Relaxed structures from a DFT study of CH3C(C)O adsorbed on Mo(110)

They can include metastable forms and reference structures, such as a clean host or a free molecule. Learned potentials proposed many of the starting structures, and made any amorphous part.

A slab (C3H3Mo64O), relaxed in rev-vdW-DF2 with the first 32 atoms held:
71
Lattice="10.9074 0 0 -3.6358 10.2836 0 0 0 25" pbc="T T F"
Mo 0 0 6
Mo 2.727 0 6
Mo 5.454 0 6
Mo 8.181 0 6
Mo -0.909 2.571 6
Mo 1.818 2.571 6
Mo 4.545 2.571 6
Mo 7.272 2.571 6
Mo -1.818 5.142 6
Mo 0.909 5.142 6
Mo 3.636 5.142 6
Mo 6.363 5.142 6
Mo -2.727 7.713 6
Mo 0 7.713 6
Mo 2.727 7.713 6
Mo 5.454 7.713 6
Mo 0.909 1.285 8.226
Mo 3.636 1.285 8.226
Mo 6.363 1.285 8.226
Mo 9.089 1.285 8.226
Mo 0 3.856 8.226
Mo 2.727 3.856 8.226
Mo 5.454 3.856 8.226
Mo 8.181 3.856 8.226
Mo -0.909 6.427 8.226
Mo 1.818 6.427 8.226
Mo 4.545 6.427 8.226
Mo 7.272 6.427 8.226
Mo -1.818 8.998 8.226
Mo 0.909 8.998 8.226
Mo 3.636 8.998 8.226
Mo 6.363 8.998 8.226
Mo 1.817 2.571 10.446
Mo -1.806 5.172 10.43
Mo -3.633 10.278 10.45
Mo 2.727 0.002 10.469
Mo 4.557 2.57 10.487
Mo 7.268 2.578 10.487
Mo 9.991 2.576 10.47
Mo 0.91 5.139 10.46
Mo 3.643 5.139 10.459
Mo 6.367 5.154 10.457
Mo 0.003 7.715 10.466
Mo 2.726 7.713 10.465
Mo 5.452 7.713 10.456
Mo 8.178 7.715 10.461
Mo 1.808 10.275 10.454
Mo 4.533 10.281 10.479
Mo 0.904 1.286 12.609
Mo 3.578 1.259 12.576
Mo 0.018 3.853 12.58
Mo 2.694 3.852 12.602
Mo 8.15 3.855 12.63
Mo -0.931 6.407 12.587
Mo 1.801 6.434 12.597
Mo 4.554 6.402 12.603
Mo 7.248 6.44 12.606
Mo -1.819 8.98 12.6
Mo 0.905 8.986 12.603
Mo 3.623 9 12.598
Mo 6.364 8.97 12.61
Mo 6.356 1.24 12.67
Mo 9.191 1.229 12.687
Mo 5.369 3.896 12.705
C 7.936 2.17 13.95
O 5.692 2.63 14.324
C 7.02 2.996 14.629
C 7.197 3.708 15.934
H 8.231 4.059 16.043
H 6.513 4.565 16.008
H 6.97 3.011 16.761

A slab (C3H3Mo64O), relaxed in rev-vdW-DF2 with the first 32 atoms held:
71
Lattice="10.9074 0 0 -3.6358 10.2836 0 0 0 25" pbc="T T F"
Mo 0 0 6
Mo 2.727 0 6
Mo 5.454 0 6
Mo 8.181 0 6
Mo -0.909 2.571 6
Mo 1.818 2.571 6
Mo 4.545 2.571 6
Mo 7.272 2.571 6
Mo -1.818 5.142 6
Mo 0.909 5.142 6
Mo 3.636 5.142 6
Mo 6.363 5.142 6
Mo -2.727 7.713 6
Mo 0 7.713 6
Mo 2.727 7.713 6
Mo 5.454 7.713 6
Mo 0.909 1.285 8.226
Mo 3.636 1.285 8.226
Mo 6.363 1.285 8.226
Mo 9.089 1.285 8.226
Mo 0 3.856 8.226
Mo 2.727 3.856 8.226
Mo 5.454 3.856 8.226
Mo 8.181 3.856 8.226
Mo -0.909 6.427 8.226
Mo 1.818 6.427 8.226
Mo 4.545 6.427 8.226
Mo 7.272 6.427 8.226
Mo -1.818 8.998 8.226
Mo 0.909 8.998 8.226
Mo 3.636 8.998 8.226
Mo 6.363 8.998 8.226
Mo 2.72 0.007 10.445
Mo 0.906 5.11 10.428
Mo 8.179 7.712 10.45
Mo -3.632 10.282 10.444
Mo 5.466 0.006 10.5
Mo 8.184 0.008 10.458
Mo 1.823 2.571 10.455
Mo 4.554 2.571 10.465
Mo 7.265 2.579 10.466
Mo 9.997 2.567 10.469
Mo 3.626 5.147 10.479
Mo 6.355 5.144 10.462
Mo 9.082 5.139 10.47
Mo 0.001 7.688 10.463
Mo 2.717 7.707 10.478
Mo 5.453 7.711 10.454
Mo 0.926 1.289 12.6
Mo 3.598 1.321 12.619
Mo 9.131 1.304 12.567
Mo 5.475 3.826 12.616
Mo 0.031 3.886 12.59
Mo 2.73 3.882 12.606
Mo 8.167 3.852 12.597
Mo -0.903 6.41 12.577
Mo 4.595 6.435 12.614
Mo 7.257 6.434 12.603
Mo -1.841 9.015 12.601
Mo 3.767 9.013 12.648
Mo 6.392 9.004 12.607
Mo 0.791 9.062 12.629
Mo 6.279 1.277 12.707
Mo 1.836 6.477 12.709
C 2.212 8.008 13.958
O 3.061 10.176 14.309
C 2.044 9.235 14.633
C 1.362 9.478 15.942
H 4.622 0.226 16
H 0.526 8.778 16.074
H 2.084 9.326 16.764

A slab (C3H3Mo64O), relaxed in rev-vdW-DF2 with the first 32 atoms held:
71
Lattice="10.9074 0 0 -3.6358 10.2836 0 0 0 25" pbc="T T F"
Mo 0 0 6
Mo 2.727 0 6
Mo 5.454 0 6
Mo 8.181 0 6
Mo -0.909 2.571 6
Mo 1.818 2.571 6
Mo 4.545 2.571 6
Mo 7.272 2.571 6
Mo -1.818 5.142 6
Mo 0.909 5.142 6
Mo 3.636 5.142 6
Mo 6.363 5.142 6
Mo -2.727 7.713 6
Mo 0 7.713 6
Mo 2.727 7.713 6
Mo 5.454 7.713 6
Mo 0.909 1.285 8.226
Mo 3.636 1.285 8.226
Mo 6.363 1.285 8.226
Mo 9.089 1.285 8.226
Mo 0 3.856 8.226
Mo 2.727 3.856 8.226
Mo 5.454 3.856 8.226
Mo 8.181 3.856 8.226
Mo -0.909 6.427 8.226
Mo 1.818 6.427 8.226
Mo 4.545 6.427 8.226
Mo 7.272 6.427 8.226
Mo -1.818 8.998 8.226
Mo 0.909 8.998 8.226
Mo 3.636 8.998 8.226
Mo 6.363 8.998 8.226
Mo 4.547 2.569 10.448
Mo 9.982 2.558 10.438
Mo 6.361 5.142 10.443
Mo 2.733 7.738 10.442
Mo 0.004 0.004 10.465
Mo 2.727 0.001 10.461
Mo 5.454 0.003 10.463
Mo 8.183 0.004 10.466
Mo 1.803 2.58 10.48
Mo 7.267 2.574 10.467
Mo -1.808 5.141 10.48
Mo 0.91 5.148 10.482
Mo 3.636 5.151 10.468
Mo -2.719 7.715 10.455
Mo 0.003 7.717 10.477
Mo 5.457 7.717 10.458
Mo 0.892 1.305 12.597
Mo 3.634 1.282 12.609
Mo 6.348 1.279 12.596
Mo 9.1 1.273 12.592
Mo 8.129 3.839 12.571
Mo 5.466 3.861 12.614
Mo 1.817 6.448 12.633
Mo 4.573 6.433 12.582
Mo 7.254 6.44 12.596
Mo -1.802 8.983 12.609
Mo 0.907 8.983 12.617
Mo 3.621 8.994 12.594
Mo 6.356 9.008 12.6
Mo 2.852 3.812 12.669
Mo 0.006 3.866 12.675
Mo -1.008 6.475 12.693
C 1.52 4.822 13.938
O -0.766 5.141 14.38
C 0.426 4.622 14.8
C 0.403 3.898 16.104
H -0.49 3.261 16.182
H 1.308 3.291 16.22
H 0.363 4.634 16.925

A slab (C3H3Mo64O), relaxed in rev-vdW-DF2 with the first 32 atoms held:
71
Lattice="10.9074 0 0 -3.6358 10.2836 0 0 0 25" pbc="T T F"
Mo 0 0 6
Mo 2.727 0 6
Mo 5.454 0 6
Mo 8.181 0 6
Mo -0.909 2.571 6
Mo 1.818 2.571 6
Mo 4.545 2.571 6
Mo 7.272 2.571 6
Mo -1.818 5.142 6
Mo 0.909 5.142 6
Mo 3.636 5.142 6
Mo 6.363 5.142 6
Mo -2.727 7.713 6
Mo 0 7.713 6
Mo 2.727 7.713 6
Mo 5.454 7.713 6
Mo 0.909 1.285 8.226
Mo 3.636 1.285 8.226
Mo 6.363 1.285 8.226
Mo 9.089 1.285 8.226
Mo 0 3.856 8.226
Mo 2.727 3.856 8.226
Mo 5.454 3.856 8.226
Mo 8.181 3.856 8.226
Mo -0.909 6.427 8.226
Mo 1.818 6.427 8.226
Mo 4.545 6.427 8.226
Mo 7.272 6.427 8.226
Mo -1.818 8.998 8.226
Mo 0.909 8.998 8.226
Mo 3.636 8.998 8.226
Mo 6.363 8.998 8.226
Mo 1.811 2.546 10.438
Mo 5.475 7.728 10.438
Mo 8.179 0.004 10.466
Mo 10.906 0.001 10.467
Mo 4.542 2.572 10.469
Mo 7.252 2.584 10.458
Mo 9.994 2.571 10.466
Mo -1.817 5.143 10.456
Mo 0.912 5.137 10.469
Mo 3.644 5.136 10.473
Mo 6.361 5.144 10.469
Mo -2.724 7.711 10.463
Mo 0.006 7.708 10.46
Mo 2.733 7.711 10.469
Mo -0.907 10.281 10.463
Mo 1.817 10.282 10.457
Mo 0.909 1.282 12.601
Mo 3.615 1.279 12.596
Mo 6.327 1.316 12.604
Mo 9.099 1.279 12.594
Mo -0.01 3.847 12.579
Mo 2.704 3.821 12.605
Mo 8.139 3.88 12.604
Mo -0.897 6.413 12.608
Mo 7.27 6.449 12.596
Mo 4.57 6.461 12.605
Mo -1.812 8.994 12.595
Mo 0.926 8.991 12.608
Mo 3.641 9.01 12.579
Mo 6.366 8.999 12.601
Mo 1.773 6.459 12.684
Mo 5.561 3.78 12.815
C 3.222 5.434 13.893
O 5 4.18 14.806
C 3.951 4.928 15.001
C 3.573 5.2 16.422
H 2.739 5.908 16.484
H 3.286 4.253 16.906
H 4.445 5.593 16.967

A slab (C3H3Mo64O), relaxed in rev-vdW-DF2 with the first 32 atoms held:
71
Lattice="10.9074 0 0 -3.6358 10.2836 0 0 0 25" pbc="T T F"
Mo 0 0 6
Mo 2.727 0 6
Mo 5.454 0 6
Mo 8.181 0 6
Mo -0.909 2.571 6
Mo 1.818 2.571 6
Mo 4.545 2.571 6
Mo 7.272 2.571 6
Mo -1.818 5.142 6
Mo 0.909 5.142 6
Mo 3.636 5.142 6
Mo 6.363 5.142 6
Mo -2.727 7.713 6
Mo 0 7.713 6
Mo 2.727 7.713 6
Mo 5.454 7.713 6
Mo 0.909 1.285 8.226
Mo 3.636 1.285 8.226
Mo 6.363 1.285 8.226
Mo 9.089 1.285 8.226
Mo 0 3.856 8.226
Mo 2.727 3.856 8.226
Mo 5.454 3.856 8.226
Mo 8.181 3.856 8.226
Mo -0.909 6.427 8.226
Mo 1.818 6.427 8.226
Mo 4.545 6.427 8.226
Mo 7.272 6.427 8.226
Mo -1.818 8.998 8.226
Mo 0.909 8.998 8.226
Mo 3.636 8.998 8.226
Mo 6.363 8.998 8.226
Mo 5.455 -0.001 10.443
Mo 1.811 2.551 10.439
Mo -0.003 7.714 10.448
Mo 5.476 7.728 10.442
Mo 0.003 0.004 10.467
Mo 8.183 0.004 10.458
Mo -0.907 2.576 10.465
Mo 4.54 2.58 10.48
Mo 7.271 2.579 10.455
Mo -1.817 5.142 10.461
Mo 0.922 5.131 10.48
Mo 3.641 5.145 10.481
Mo 6.365 5.147 10.477
Mo -2.725 7.714 10.463
Mo 2.736 7.716 10.467
Mo -0.905 10.281 10.466
Mo 3.637 1.232 12.571
Mo 0.894 1.292 12.592
Mo 6.381 1.273 12.596
Mo 9.101 1.283 12.599
Mo 0.024 3.847 12.597
Mo 8.161 3.867 12.608
Mo -0.912 6.425 12.609
Mo 4.565 6.434 12.632
Mo 7.258 6.421 12.617
Mo -1.819 8.982 12.596
Mo 0.909 9.011 12.614
Mo 3.631 9.027 12.581
Mo 6.364 8.983 12.594
Mo 5.531 3.779 12.693
Mo 2.734 3.866 12.676
Mo 1.734 6.53 12.669
C 3.131 5.612 13.938
O 4.194 3.564 14.381
C 3.307 4.515 14.802
C 2.634 4.252 16.107
H 2.334 3.196 16.184
H 1.757 4.901 16.223
H 3.34 4.463 16.928
